Relaxed structures from a DFT study of the aqueous equilibrium [Zr(OH)4(H2O)2] + HCO3⁻ + H⁺ ⇌ [Zr(CO3)(OH)2(H2O)3] + H2O; ligand, in any protonation state: carbonate

They can include metastable forms and fragments. Learned potentials proposed many of the starting structures.

A dissolved species (1 C, 8 H, 8 O and 1 Zr atoms, singlet), relaxed in B3LYP-D4 in a continuum of water:
18
pbc="F F F"
Zr 0.271 -0.259 0.23
O 2.18 -0.506 -0.804
C 1.64 -0.955 -1.918
O 0.324 -1 -1.818
O 2.276 -1.29 -2.924
O -1.939 -0.575 -0.455
O 0.194 -2.026 1.136
O 1.475 0.766 1.491
O -0.066 1.762 -0.88
O -1.157 0.711 1.791
H -2.025 -1.124 -1.252
H 2.415 0.846 1.276
H -0.711 1.343 2.379
H -0.737 1.812 -1.58
H 0.601 -2.287 1.973
H -1.997 1.124 1.53
H -0.155 2.577 -0.359
H -2.588 -0.918 0.182

A dissolved species (1 C, 8 H, 8 O and 1 Zr atoms, singlet), relaxed in B3LYP-D4 in a continuum of water:
18
pbc="F F F"
Zr 0.329 -1.186 -0.083
O 1.282 3.034 0.558
C 0.438 1.989 0.646
O 0.951 0.883 0.275
O -0.724 2.156 1.063
O 1.282 -1.742 1.589
O -1.498 -0.35 1.043
O 1.71 -1.486 -1.498
O -0.791 -2.803 -0.338
O -0.883 -0.1 -1.793
H 0.828 3.84 0.862
H -1.413 0.645 1.113
H 2.016 -1.271 2.009
H -2.382 -0.547 0.696
H 2.382 -0.885 -1.847
H -1.718 -3.055 -0.245
H -1.458 0.633 -1.518
H -0.352 0.245 -2.531

A dissolved species (1 C, 6 H, 7 O and 1 Zr atoms, singlet), relaxed in B3LYP-D4 in a continuum of water:
15
pbc="F F F"
Zr 0.022 -0.008 -0.033
O 0.043 -0.514 -2.156
C 1.358 -0.415 -2.296
O 1.905 -0.08 -1.136
O 1.976 -0.605 -3.343
O -0.159 -1.688 0.99
O 1.546 0.539 1.644
O -0.502 1.887 0.132
O -2.248 -0.321 -0.434
H -0.572 -1.968 1.819
H -2.843 0.443 -0.362
H -0.984 2.437 0.767
H 1.514 1.435 2.019
H -2.696 -1.068 -0.004
H 1.64 -0.074 2.392

A dissolved species (1 C, 6 H, 7 O and 1 Zr atoms, singlet), relaxed in B3LYP-D4 in a continuum of water:
15
pbc="F F F"
Zr -0.288 -0.019 -0.869
O 1.574 -0.628 0.278
C 0.94 -1.112 1.271
O -0.321 -1.081 1.289
O 1.649 -1.635 2.26
O -0.405 -1.758 -1.813
O 0.487 1.073 -2.337
O 0.112 1.811 0.578
O -2.185 0.499 -0.658
H 1.009 2.181 0.612
H 0.653 2.025 -2.393
H -2.791 0.561 0.093
H -1.001 -2.517 -1.761
H 1.055 -1.97 2.957
H -0.489 2.569 0.492

A dissolved species with 12 outer waters (1 C, 32 H, 20 O and 1 Zr atoms, singlet), relaxed in B3LYP-D4 in a continuum of water:
54
pbc="F F F"
Zr 0.755 0.116 0.318
O 2.673 -0.077 -0.805
C 2.076 -0.437 -1.903
O 0.767 -0.351 -1.802
O 2.641 -0.853 -2.935
O -1.43 -0.315 -0.324
O 0.919 -1.748 1.005
O 2.032 1.106 1.616
O 0.359 2.188 -0.465
O -0.593 0.496 2.161
H -1.467 -0.95 -1.096
H 2.939 1.255 1.311
H -0.067 0.491 2.998
H -0.255 2.468 -1.207
H 1.228 -2.014 1.903
H -1.119 1.345 2.159
H 0.455 2.926 0.182
H -1.952 -0.764 0.39
O -1.324 2.831 -2.401
H -2.113 2.64 -1.85
H -1.222 2.036 -2.98
O 0.768 3.636 1.821
H 1.248 2.787 1.954
H -0.158 3.442 2.066
O 0.641 -2.7 -3.835
H 0.376 -2.507 -4.746
H 1.342 -2.041 -3.633
O -3.042 1.977 -0.387
H -2.559 1.119 -0.423
H -3.983 1.752 -0.444
O 1.752 -2.322 3.582
H 1.093 -2.852 4.054
H 1.628 -1.403 3.916
O 1.36 0.364 4.058
H 1.55 0.969 4.79
H 1.815 0.73 3.25
O 5.387 -1.052 -2.827
H 4.403 -0.981 -2.873
H 5.654 -1.35 -3.709
O -0.825 0.534 -3.836
H -1.594 -0.053 -3.885
H -0.245 0.131 -3.146
O -2.564 -1.484 1.862
H -1.955 -0.861 2.311
H -3.457 -1.212 2.123
O -1.576 -2.35 -2.083
H -1.39 -2.921 -1.301
H -0.797 -2.453 -2.674
O -1.967 2.777 2.009
H -2.642 2.919 2.69
H -2.458 2.594 1.169
O -1.054 -3.534 0.395
H -1.769 -3.1 0.894
H -0.281 -2.942 0.585

A dissolved species with 12 outer waters (1 C, 32 H, 20 O and 1 Zr atoms, singlet), relaxed in B3LYP-D4 in a continuum of water:
54
pbc="F F F"
Zr 0.748 -0.756 1.32
O 2.797 -1.312 0.609
C 2.351 -1.704 -0.552
O 1.045 -1.762 -0.587
O 3.068 -1.95 -1.549
O -1.226 -0.847 0.26
O 0.253 -2.469 2.284
O 1.937 0.012 2.82
O 1.141 1.095 0.104
O -0.686 0.557 2.485
H -1.275 -0.936 -0.723
H 2.887 -0.155 2.744
H -0.254 1.213 3.081
H 0.645 1.266 -0.743
H 0.546 -2.71 3.174
H -1.414 1.064 2.017
H 1.216 1.98 0.56
H -2.147 -0.754 0.628
O -0.186 1.66 -2.151
H 0.552 1.631 -2.806
H -0.701 0.836 -2.311
O 4.11 0.505 -2.361
H 4.936 0.398 -2.857
H 3.857 -0.405 -2.082
O -1.41 -4.246 1.122
H -0.793 -3.612 1.579
H -1.278 -5.097 1.565
O 1.155 -1.474 -3.69
H 1.795 -1.741 -2.994
H 1.407 -0.547 -3.892
O -1.232 -0.877 -2.468
H -1.978 -1.13 -3.031
H -0.41 -1.202 -2.922
O 1.121 3.51 1.249
H 0.248 3.704 0.846
H 0.961 3.273 2.187
O -1.166 3.554 -0.409
H -1.6 4.304 -0.844
H -0.839 2.969 -1.133
O -4.009 -3.45 0.964
H -4.321 -3.727 0.089
H -3.069 -3.765 1.016
O 1.938 1.235 -3.833
H 2.184 1.743 -4.62
H 2.782 1.056 -3.342
O 0.997 2.285 3.758
H 1.098 2.448 4.708
H 1.542 1.476 3.539
O -2.591 1.996 1.329
H -2.152 2.562 0.648
H -3.142 1.365 0.838
O -3.733 -0.765 1.167
H -3.793 -0.567 2.114
H -3.913 -1.74 1.096

A dissolved species with 12 outer waters (1 C, 32 H, 20 O and 1 Zr atoms, singlet), relaxed in B3LYP-D4 in a continuum of water:
54
pbc="F F F"
Zr 1.268 -0.537 0.613
O 2.593 3.653 0.69
C 1.631 2.726 0.699
O 2.039 1.529 0.567
O 0.428 3.069 0.827
O 1.983 -0.587 2.528
O -0.584 0.597 1.268
O 2.832 -1.232 -0.428
O 0.199 -2.207 0.845
O 0.344 0.028 -1.408
H 2.178 4.555 0.787
H -0.453 1.569 1.141
H 2.653 0.044 2.829
H -1.473 0.34 0.884
H 3.369 -0.698 -1.056
H -0.434 -2.417 1.568
H -0.09 0.93 -1.518
H 0.864 -0.156 -2.235
O -0.794 2.405 -1.641
H -1.77 2.328 -1.5
H -0.454 2.796 -0.811
O 4.045 0.317 -2.422
H 4.846 -0.059 -2.815
H 3.311 0.026 -3.009
O 2.074 -3.077 -2.354
H 2.387 -2.525 -1.597
H 1.185 -3.391 -2.059
O -2.919 -0.152 0.255
H -2.693 -0.74 -0.504
H -3.37 -0.715 0.934
O -0.398 -3.772 -1.295
H -1.037 -3.161 -1.715
H -0.166 -3.282 -0.464
O -3.953 -1.734 2.211
H -4.382 -1.243 2.928
H -3.097 -2.056 2.59
O 0.109 -0.975 4.421
H -0.311 -0.118 4.586
H 0.816 -0.791 3.741
O -1.497 -2.618 3.01
H -1.471 -3.495 3.421
H -0.957 -2.025 3.601
O 1.755 -0.702 -3.578
H 1.353 -0.69 -4.459
H 1.83 -1.657 -3.305
O -3.493 2.091 -1.181
H -3.424 1.314 -0.575
H -3.859 2.807 -0.64
O -1.938 -1.499 -1.947
H -2.314 -1.221 -2.796
H -1.117 -0.966 -1.836
O 1.058 5.842 1.016
H 0.373 5.148 0.964
H 0.925 6.385 0.222

A dissolved species with 12 outer waters (1 C, 32 H, 20 O and 1 Zr atoms, singlet), relaxed in B3LYP-D4 in a continuum of water:
54
pbc="F F F"
Zr 0.072 -0.366 0.196
O -0.353 3.835 1.103
C -0.774 2.583 1.194
O 0.127 1.693 0.975
O -1.963 2.313 1.478
O 1.225 -1.069 1.669
O -1.804 -0.311 1.453
O 1.559 0.018 -1.144
O -0.61 -2.158 -0.518
O -1.291 0.634 -1.342
H -1.108 4.495 1.235
H -2.112 0.632 1.541
H 2.149 -0.742 1.833
H -2.538 -0.874 1.11
H 2.177 0.745 -0.936
H -0.067 -2.917 -0.222
H -2.281 0.515 -1.346
H -0.954 0.533 -2.266
O 2.986 -2.252 -1.497
H 2.461 -1.408 -1.454
H 3.103 -2.451 -2.438
O -4.071 3.673 0.358
H -3.351 3.094 0.7
H -4.021 3.59 -0.606
O 3.732 -0.041 1.909
H 4.255 -0.615 1.3
H 3.531 0.769 1.391
O 2.826 2.122 0.376
H 3.179 3.024 0.35
H 1.887 2.205 0.651
O -0.811 -2.46 -3.225
H -0.74 -2.391 -2.238
H -0.238 -3.203 -3.467
O -3.931 0.227 -1.272
H -3.883 -0.641 -0.81
H -4.333 0.835 -0.633
O 5.076 -1.768 0.207
H 4.393 -1.957 -0.483
H 5.811 -1.355 -0.27
O -3.265 -2.106 0.015
H -3.68 -2.924 0.323
H -2.334 -2.33 -0.245
O -2.32 5.568 1.348
H -2.179 6.345 0.785
H -3.059 5.066 0.927
O 0.194 0.098 -3.573
H 0.852 0.105 -2.841
H -0.111 -0.84 -3.596
O 1.658 -3.685 0.541
H 2.15 -3.345 -0.237
H 1.572 -2.885 1.101
O 0.121 -2.413 3.781
H 0.533 -1.928 3.024
H 0.555 -3.278 3.782

A dissolved species (8 H, 6 O and 1 Zr atoms, singlet), relaxed in B3LYP-D4 in a continuum of water:
15
pbc="F F F"
Zr 0.215 0.621 -0.12
O -1.651 -0.876 -0.14
O 1.355 -1.463 0.038
O -1.044 2.197 -0.283
O 1.991 1.587 -0.104
O 0.015 0.268 1.866
O 0.219 0.087 -2.072
H -2.271 -0.811 0.605
H -2.198 -0.877 -0.942
H 1.282 -2.092 -0.698
H 1.25 -1.987 0.848
H -1.417 2.671 0.473
H 2.394 1.973 0.686
H -0.196 -0.54 2.352
H 0.057 -0.759 -2.51

A dissolved species (6 H, 5 O and 1 Zr atoms, singlet), relaxed in B3LYP-D4 in a continuum of water:
12
pbc="F F F"
Zr 0.116 0.218 -0.447
O -0.099 -1.623 -1.223
O 0.506 1.176 -2.143
O 1.816 0.643 0.542
O -1.597 1.138 0.092
O -0.373 -0.811 1.64
H -2.046 1.756 -0.504
H 1.933 0.593 1.501
H 0.772 2.059 -2.429
H -0.074 -2.446 -0.714
H -1.232 -1.259 1.706
H 0.279 -1.446 1.979

A dissolved species (10 H, 7 O and 1 Zr atoms, singlet), relaxed in B3LYP-D4 in a continuum of water:
18
pbc="F F F"
Zr 0.128 0.629 -0.06
O 1.359 -1.406 0.683
O -0.131 2.661 0.176
O -1.355 0.98 -1.475
O -1.61 -0.76 0.733
O 1.924 0.967 -0.947
O 0.082 -1.186 -1.783
O 0.472 0.685 1.989
H -1.846 1.812 -1.431
H 2.498 0.241 -1.232
H 0.151 1.424 2.523
H 0.339 3.09 0.907
H 1.401 -1.247 1.642
H -0.672 -0.893 -2.323
H -2.12 -1.256 0.073
H -0.141 -2.086 -1.499
H -1.386 -1.393 1.434
H 0.909 -2.261 0.587

A dissolved species (8 H, 6 O and 1 Zr atoms, singlet), relaxed in B3LYP-D4 in a continuum of water:
15
pbc="F F F"
Zr 0.647 -0.062 -0.134
O -0.315 -1.845 -0.201
O -1.484 0.64 -0.967
O -0.559 0.032 1.913
O 0.777 1.921 0.249
O 2.311 -0.641 0.861
O 1.37 -0.014 -2.025
H -0.862 0.893 2.24
H 2.58 -1.566 0.959
H -1.519 1.512 -1.393
H -1.222 -2.089 0.023
H 0.139 2.547 0.617
H 1.372 -0.776 -2.621
H -1.939 0.031 -1.572
H -1.297 -0.584 2.049

A dissolved species with 12 outer waters (32 H, 18 O and 1 Zr atoms, singlet), relaxed in B3LYP-D4 in a continuum of water:
51
pbc="F F F"
Zr 0.595 -0.956 -1.432
O -0.157 -2.874 -1.48
O -1.358 -0.542 -2.651
O -0.904 -0.652 0.322
O 0.588 1.135 -1.476
O 1.987 -1.282 0.012
O 1.773 -1.096 -3.061
H -0.984 0.276 0.675
H 1.742 -1.857 0.753
H -1.842 0.237 -2.293
H 0.083 -3.466 -0.732
H -0.271 1.588 -1.563
H 2.16 -0.336 -3.517
H -1.992 -1.296 -2.657
H -1.842 -0.968 0.196
O 2.825 0.687 1.74
H 2.599 0 1.064
H 2.36 1.492 1.409
O -1.256 1.841 1.289
H -0.399 2.303 1.149
H -1.272 1.606 2.25
O 1.335 -0.272 3.761
H 1.931 0.116 3.059
H 1.879 -0.363 4.557
O 1.301 2.675 0.607
H 1.108 2.081 -0.169
H 1.712 3.468 0.196
O -2.25 1.756 -1.379
H -2.124 1.854 -0.413
H -2.728 2.546 -1.671
O 2.561 4.608 -0.97
H 2.522 3.956 -1.714
H 1.997 5.344 -1.251
O -2.655 -2.894 -2.204
H -2.937 -3.618 -2.781
H -1.7 -3.072 -1.933
O -3.426 -1.534 0.023
H -3.325 -2.084 -0.79
H -3.994 -0.795 -0.243
O -1.091 1.03 3.903
H -1.745 0.338 4.085
H -0.22 0.56 3.9
O 2.424 2.566 -2.812
H 2.068 2.785 -3.686
H 1.722 2.006 -2.376
O 0.613 -4.39 0.775
H 0.431 -3.693 1.452
H 0.036 -5.131 1.013
O -0.031 -2.29 2.405
H 0.527 -1.7 2.958
H -0.378 -1.696 1.702

A dissolved species with 12 outer waters (32 H, 18 O and 1 Zr atoms, singlet), relaxed in B3LYP-D4 in a continuum of water:
51
pbc="F F F"
Zr 0.917 -0.324 -0.417
O -0.149 -2.045 -0.977
O -0.772 0.705 -1.765
O -0.761 -0.005 1.102
O 1.499 1.611 -0.108
O 2.074 -1.228 0.943
O 2.068 -0.435 -2.119
H -1.002 0.918 1.376
H 1.783 -1.977 1.513
H -1.132 1.553 -1.389
H -0.996 -1.961 -1.449
H 1.35 2.342 -0.743
H 2.068 -1.313 -2.547
H -0.342 0.967 -2.615
H -1.61 -0.531 1.015
O 0.079 -0.745 3.799
H -0.307 -0.515 2.93
H 0.972 -0.328 3.753
O 2.576 0.35 3.205
H 2.505 -0.156 2.361
H 2.277 1.255 2.967
O 1.518 -3.25 -2.762
H 0.849 -2.899 -2.118
H 1.02 -3.414 -3.576
O -1.206 2.548 1.861
H -0.28 2.762 2.147
H -1.785 2.746 2.612
O 1.454 2.741 2.256
H 1.93 3.585 2.243
H 1.538 2.357 1.328
O -1.601 3.076 -0.78
H -1.545 2.997 0.204
H -2.495 3.393 -0.978
O 1.029 -3.159 2.695
H 0.666 -2.405 3.212
H 0.278 -3.438 2.123
O -2.934 -1.528 0.831
H -2.454 -2.378 0.942
H -3.044 -1.438 -0.142
O 0.988 1.399 -3.728
H 1.002 1.177 -4.67
H 1.514 0.693 -3.253
O -2.775 -1.154 -1.913
H -2.174 -0.376 -1.996
H -3.382 -1.116 -2.666
O -1.067 -3.632 0.942
H -1.236 -4.52 0.593
H -0.661 -3.111 0.188
O 0.88 3.642 -2.02
H -0.035 3.59 -1.676
H 0.914 2.973 -2.735

A dissolved species with 12 outer waters (1 C, 25 H and 15 O atoms, charge -1, singlet), relaxed in B3LYP-D4 in a continuum of water:
41
pbc="F F F"
O -0.755 -1.219 -0.918
C -1.368 -0.161 -1.226
O -2.673 -0.046 -0.918
O -0.858 0.837 -1.815
H -3.017 -0.855 -0.441
O 2.657 -3.517 0.658
H 3.34 -3.343 1.323
H 2.412 -2.621 0.3
O 1.716 0.794 1.601
H 1.227 1.479 1.09
H 1.045 0.388 2.201
O 1.778 0.602 -2.614
H 0.813 0.691 -2.415
H 2.072 -0.015 -1.91
O -1.425 4.688 -0.269
H -0.706 4.021 -0.134
H -0.971 5.482 -0.591
O 0.41 2.648 -0.055
H 1.206 2.9 -0.584
H -0.062 2.015 -0.64
O 2.628 3.009 -1.654
H 2.389 2.15 -2.092
H 2.526 3.682 -2.344
O -3.71 -2.086 0.494
H -3.954 -2.853 -0.045
H -2.892 -2.358 0.978
O -1.198 -2.329 1.531
H -0.977 -1.959 0.641
H -0.669 -3.162 1.612
O 0.375 -4.57 1.727
H 0.547 -4.798 2.653
H 1.237 -4.218 1.384
O -0.117 -0.491 3.233
H -0.548 -1.159 2.641
H -0.838 0.084 3.532
O 1.919 -1.111 -0.364
H 1.92 -0.436 0.363
H 0.961 -1.191 -0.598
O -2.408 3.075 -2.412
H -2.132 3.698 -1.708
H -1.901 2.254 -2.212

A dissolved species (1 C, 8 H, 8 O and 1 Zr atoms, singlet), relaxed in B3LYP-D4 in a continuum of water:
18
pbc="F F F"
Zr -0.165 0.081 -0.24
O -1.396 -0.168 -2.008
C -1.897 1.054 -1.962
O -1.41 1.724 -0.939
O -2.713 1.503 -2.774
O 0.157 -2.046 -1.014
O 1.559 0.691 -1.061
O 1.375 -0.984 1.195
O 0.287 1.783 1.266
O -1.404 -0.551 1.204
H 0.445 -2.719 -0.375
H 1.117 -1.069 2.127
H 2.459 0.84 -0.745
H -1.305 -0.766 2.141
H 2.276 -0.62 1.198
H 1.221 2.035 1.359
H -0.049 1.655 2.168
H -0.556 -2.442 -1.541

A dissolved species (1 C, 8 H, 8 O and 1 Zr atoms, singlet), relaxed in B3LYP-D4 in a continuum of water:
18
pbc="F F F"
Zr -0.555 -0.657 -0.807
O 0.839 -0.854 0.856
C 1.17 -0.244 1.926
O 0.638 0.787 2.378
O 2.195 -0.821 2.581
O -1.68 0.294 -2.161
O -1.859 -1.928 -0.002
O -1.265 1.059 0.577
O 0.423 -1.924 -2
O 1.073 0.962 -1.345
H -0.621 1.144 1.337
H 2.391 -0.311 3.387
H -2.167 1.126 -2.08
H -2.787 -1.822 0.246
H -1.361 1.94 0.184
H 1.143 -1.786 -2.629
H 0.771 1.756 -1.815
H 1.652 1.279 -0.632

A dissolved species (1 C, 6 H, 7 O and 1 Zr atoms, singlet), relaxed in B3LYP-D4 in a continuum of water:
15
pbc="F F F"
Zr -0.565 -0.254 -0.672
O -0.282 1.001 1.365
C 0.689 1.602 0.832
O 1.046 1.309 -0.355
O 1.37 2.547 1.464
O -1.734 -1.537 0.28
O -1.861 1.062 -1.394
O 1.183 -1.454 0.378
O -0.007 -1.09 -2.385
H -2.659 1.475 -1.036
H 0.552 -1.859 -2.565
H 1.053 -2.412 0.468
H -1.877 -1.74 1.215
H 1.004 2.684 2.357
H 2.088 -1.334 0.047

A dissolved species (1 C, 6 H, 7 O and 1 Zr atoms, singlet), relaxed in B3LYP-D4 in a continuum of water:
15
pbc="F F F"
Zr -0.053 -0.064 -0.026
O 0.369 2.043 0.137
C 1.554 1.871 0.701
O 1.812 0.581 0.843
O 2.309 2.782 1.044
O 0.305 -0.597 -1.901
O -1.26 -0.552 1.467
O -1.986 0.755 -0.937
O 0.856 -2.12 0.423
H -0.094 -1.264 -2.477
H -1.962 -1.212 1.557
H -1.924 1.254 -1.769
H -2.59 1.254 -0.361
H 1.004 -2.355 1.355
H 1.661 -2.376 -0.057

A dissolved species (1 C, 6 H, 7 O and 1 Zr atoms, singlet), relaxed in B3LYP-D4 in a continuum of water:
15
pbc="F F F"
Zr 0.036 0.042 0.015
O 0.455 2.152 0.191
C 1.636 1.98 0.763
O 1.895 0.689 0.901
O 2.387 2.891 1.117
O 0.417 -0.461 -1.862
O -1.167 -0.443 1.513
O -1.886 0.895 -0.886
O 0.977 -1.999 0.46
H 0.042 -1.113 -2.471
H -1.872 -1.097 1.616
H -2.062 0.817 -1.838
H -2.735 0.792 -0.426
H 0.628 -2.56 1.172
H 1.248 -2.585 -0.265

A dissolved species with 12 outer waters (1 C, 32 H, 20 O and 1 Zr atoms, singlet), relaxed in B3LYP-D4 in a continuum of water:
54
pbc="F F F"
Zr -0.907 -1.617 -0.762
O 0.321 -1.775 1.048
C 0.555 -1.108 2.107
O -0.206 -0.232 2.582
O 1.708 -1.41 2.708
O -1.941 -0.854 -2.308
O -2.337 -2.829 0.005
O -1.863 0.071 0.531
O 0.247 -2.912 -1.739
O 0.543 0.083 -1.072
H -1.353 0.104 1.386
H 1.9 -0.806 3.496
H -2.707 -0.242 -2.232
H -3.228 -2.476 0.169
H -1.815 0.971 0.113
H 1.197 -2.907 -1.921
H 0.294 0.798 -1.709
H 1.066 0.554 -0.362
O 0.119 2.162 -2.767
H 1.099 2.262 -2.725
H -0.087 1.56 -3.525
O 2.858 2.15 -2.148
H 2.649 2.164 -1.19
H 3.088 1.209 -2.291
O 2.423 0.241 4.624
H 1.985 0.122 5.481
H 2.045 1.071 4.252
O -0.619 0.149 -4.445
H -1.268 0.306 -5.147
H -1.133 -0.272 -3.702
O -4.047 0.967 -1.913
H -3.396 1.596 -1.535
H -4.381 0.466 -1.138
O -4.504 -0.705 0.346
H -5.086 -0.48 1.087
H -3.608 -0.394 0.61
O -1.862 2.402 -0.843
H -1.138 2.424 -1.511
H -1.87 3.274 -0.422
O 3.112 -0.777 -1.97
H 3.464 -0.837 -1.058
H 2.154 -0.651 -1.821
O 1.132 2.095 3.042
H 0.485 1.357 2.945
H 0.615 2.887 3.256
O 2.15 1.472 0.525
H 2.837 0.795 0.723
H 1.83 1.8 1.395
O -1.603 -4.141 2.303
H -1.864 -3.669 1.472
H -0.732 -3.775 2.516
O 3.791 -0.74 0.827
H 4.675 -0.734 1.226
H 3.208 -1.169 1.485

A dissolved species with 12 outer waters (1 C, 32 H, 20 O and 1 Zr atoms, singlet), relaxed in B3LYP-D4 in a continuum of water:
54
pbc="F F F"
Zr 0.316 0.303 -0.319
O 1.751 0.03 1.25
C 2.32 0.717 2.174
O 1.936 1.825 2.586
O 3.405 0.128 2.686
O -0.94 1.35 -1.543
O -0.972 -1.069 0.369
O -0.357 1.841 1.217
O 1.202 -0.875 -1.712
O 1.868 1.92 -0.898
H 0.386 2.127 1.805
H 3.835 0.702 3.393
H -1.439 2.113 -1.18
H -1.949 -0.927 0.325
H -0.923 2.598 0.932
H 1.751 -0.518 -2.426
H 1.667 2.295 -1.788
H 2.832 1.659 -0.9
O 4.789 -1.096 0.477
H 4.114 -1.719 0.111
H 4.405 -0.786 1.32
O -2.216 3.329 -0.002
H -3.054 2.896 0.311
H -2.409 4.273 -0.102
O -2.9 -0.177 -2.628
H -3.469 0.401 -3.157
H -2.161 0.406 -2.308
O 4.641 1.565 4.527
H 4.239 2.442 4.633
H 4.572 1.157 5.406
O -3.652 -0.572 -0.015
H -4.207 -1.379 0.122
H -3.52 -0.485 -0.99
O 2.823 -2.732 -0.539
H 3.1 -3.36 -1.222
H 2.212 -2.1 -0.999
O -3.123 -4.77 0.316
H -2.267 -4.375 0.006
H -3.31 -5.49 -0.306
O -4.374 1.916 0.814
H -4.154 0.982 0.558
H -4.449 1.901 1.78
O 4.449 1.239 -0.876
H 4.806 1.136 -1.771
H 4.599 0.362 -0.431
O -5.074 -2.865 0.439
H -4.396 -3.584 0.359
H -5.721 -3.049 -0.259
O 0.743 2.576 -3.319
H 0.464 3.494 -3.459
H 0.007 2.156 -2.806
O -0.758 -3.632 -0.427
H -0.634 -3.603 -1.387
H -0.8 -2.676 -0.148

A dissolved species with 12 outer waters (1 C, 32 H, 20 O and 1 Zr atoms, singlet), relaxed in B3LYP-D4 in a continuum of water:
54
pbc="F F F"
Zr -0.64 1.244 0.705
O -2.339 0.738 -0.522
C -2.472 1.942 -1.034
O -1.673 2.803 -0.453
O -3.237 2.203 -1.978
O -0.618 -0.999 0.374
O 0.927 1.443 -0.661
O 1.148 0.399 1.98
O 0.118 3.227 1.546
O -1.6 1.156 2.465
H 0.293 -1.38 0.399
H 0.862 -0.158 2.756
H 1.781 1.007 -0.532
H -1.257 1.369 3.36
H 1.708 -0.193 1.433
H 0.616 3.733 0.854
H 0.735 3.137 2.316
H -1.011 -1.312 -0.488
O -1.266 -4.347 -3.112
H -1.276 -5.073 -2.471
H -0.324 -4.27 -3.404
O -0.38 1.511 5.011
H 0.397 2.009 4.686
H -0.11 0.575 4.902
O 1.428 4.111 -0.67
H 1.354 3.132 -0.813
H 2.376 4.282 -0.561
O 0.294 -1.054 4.086
H 0.803 -1.814 4.407
H -0.561 -1.411 3.734
O 0.899 1.121 -3.34
H 1.592 1.699 -3.694
H 0.855 1.335 -2.37
O -2.095 -1.528 2.849
H -1.745 -1.802 1.982
H -2.083 -0.542 2.757
O -1.415 -1.83 -2.029
H -2.023 -1.263 -2.562
H -1.481 -2.752 -2.379
O 1.315 -3.831 -3.943
H 1.432 -2.973 -3.465
H 2.004 -4.414 -3.591
O 1.288 -1.494 -2.493
H 0.318 -1.588 -2.322
H 1.347 -0.606 -2.916
O -3.138 -0.194 -3.454
H -3.234 0.664 -2.977
H -2.802 0.046 -4.331
O 2.05 -1.522 0.143
H 1.916 -1.513 -0.84
H 2.489 -2.36 0.349
O 1.806 2.589 3.563
H 1.95 1.763 3.055
H 2.678 2.989 3.696

A dissolved species with 12 outer waters (1 C, 32 H, 20 O and 1 Zr atoms, singlet), relaxed in B3LYP-D4 in a continuum of water:
54
pbc="F F F"
Zr -0.496 0.054 -0.449
O -1.591 0.283 -2.332
C -1.498 1.583 -2.369
O -0.958 2.063 -1.265
O -1.849 2.278 -3.34
O -0.599 -1.981 -1.438
O 1.395 0.126 -1.208
O 0.455 -1.369 1.083
O 0.114 1.483 1.19
O -2.177 -0.402 0.569
H 0.12 -2.639 -1.229
H 0.017 -1.392 1.971
H 2.086 -0.563 -1.217
H -2.481 -1.158 1.112
H 1.414 -1.219 1.272
H 1.081 1.627 1.36
H -0.335 1.429 2.072
H -0.65 -1.948 -2.43
O 2.78 1.847 1.477
H 2.944 2.156 0.544
H 3.135 2.528 2.066
O -3.39 1.678 1.851
H -3.134 2.472 1.326
H -3.022 0.921 1.324
O -0.674 -1.993 -4.174
H -0.958 -1.147 -4.597
H 0.21 -2.168 -4.531
O 3.083 -0.848 1.63
H 3.468 -1.158 2.463
H 3.093 0.141 1.664
O 2.899 2.321 -1.164
H 2.289 1.531 -1.258
H 2.368 3.085 -1.433
O 1.397 -3.745 -1.06
H 2.183 -3.153 -0.963
H 1.338 -4.227 -0.222
O -0.754 -1.354 3.524
H -0.957 -0.394 3.657
H -0.263 -1.643 4.308
O -1.307 1.304 3.488
H -1.199 1.957 4.195
H -2.163 1.521 3.019
O -2.499 3.776 0.23
H -1.912 4.387 0.7
H -1.899 3.225 -0.327
O 3.381 -1.881 -0.856
H 4.279 -1.944 -1.215
H 3.469 -1.554 0.071
O -1.617 0.347 -5.394
H -1.051 0.722 -6.086
H -1.725 1.07 -4.732
O -2.947 -2.476 2.308
H -2.175 -2.212 2.86
H -2.716 -3.348 1.954
